Relaxed crystal structures

Zr2VRe3 (P63/mmc), relaxed in r2SCAN:
{"group": "P6_3/mmc", "cell": {"a": 5.291, "c": 8.485}, "sites": [["Zr", "4f", "1/3", "2/3", 0.0621], ["V", "2a", 0, 0, 0], ["Re", "6h", 0.831, 0.662, 0.25]]}

ZrTe (P63/mmc), relaxed in r2SCAN:
{"group": "P6_3/mmc", "cell": {"a": 3.759, "c": 7.882}, "sites": [["Zr", "2a", 0, 0, 0], ["Te", "2c", "1/3", "2/3", 0.25]]}

CsZrTe2 (P63/mmc), relaxed in r2SCAN:
{"group": "P6_3/mmc", "cell": {"a": 4.264, "c": 17.913}, "sites": [["Zr", "2a", 0, 0, 0], ["Te", "4f", "1/3", "2/3", 0.0931], ["Cs", "2d", "1/3", "2/3", 0.75]]}

CsZr2AsTe2 (P63/mmc), no spin, relaxed in r2SCAN:
{"group": "P6_3/mmc", "cell": {"a": 4.089, "c": 24.244}, "sites": [["As", "2a", 0, 0, 0], ["Zr", "4f", "1/3", "2/3", 0.0567], ["Te", "4f", "1/3", "2/3", 0.6315], ["Cs", "2b", 0, 0, 0.25]]}

ZrTlB (P63/mmc), relaxed in r2SCAN:
{"group": "P6_3/mmc", "cell": {"a": 3.3, "c": 21.678}, "sites": [["Zr", "4f", "1/3", "2/3", 0.1741], ["Tl", "4f", "1/3", "2/3", 0.559], ["B", "2b", 0, 0, 0.25], ["B", "2d", "1/3", "2/3", 0.75]]}

Zr2ZnB2 (P63/mmc), relaxed in r2SCAN:
{"group": "P6_3/mmc", "cell": {"a": 3.187, "c": 16.043}, "sites": [["Zr", "4f", "1/3", "2/3", 0.1432], ["Zn", "2a", 0, 0, 0], ["B", "2b", 0, 0, 0.25], ["B", "2d", "1/3", "2/3", 0.75]]}

Zr2AgB2 (P63/mmc), relaxed in r2SCAN:
{"group": "P6_3/mmc", "cell": {"a": 3.169, "c": 16.763}, "sites": [["Zr", "4f", "1/3", "2/3", 0.148], ["Ag", "2a", 0, 0, 0], ["B", "2b", 0, 0, 0.25], ["B", "2d", "1/3", "2/3", 0.75]]}
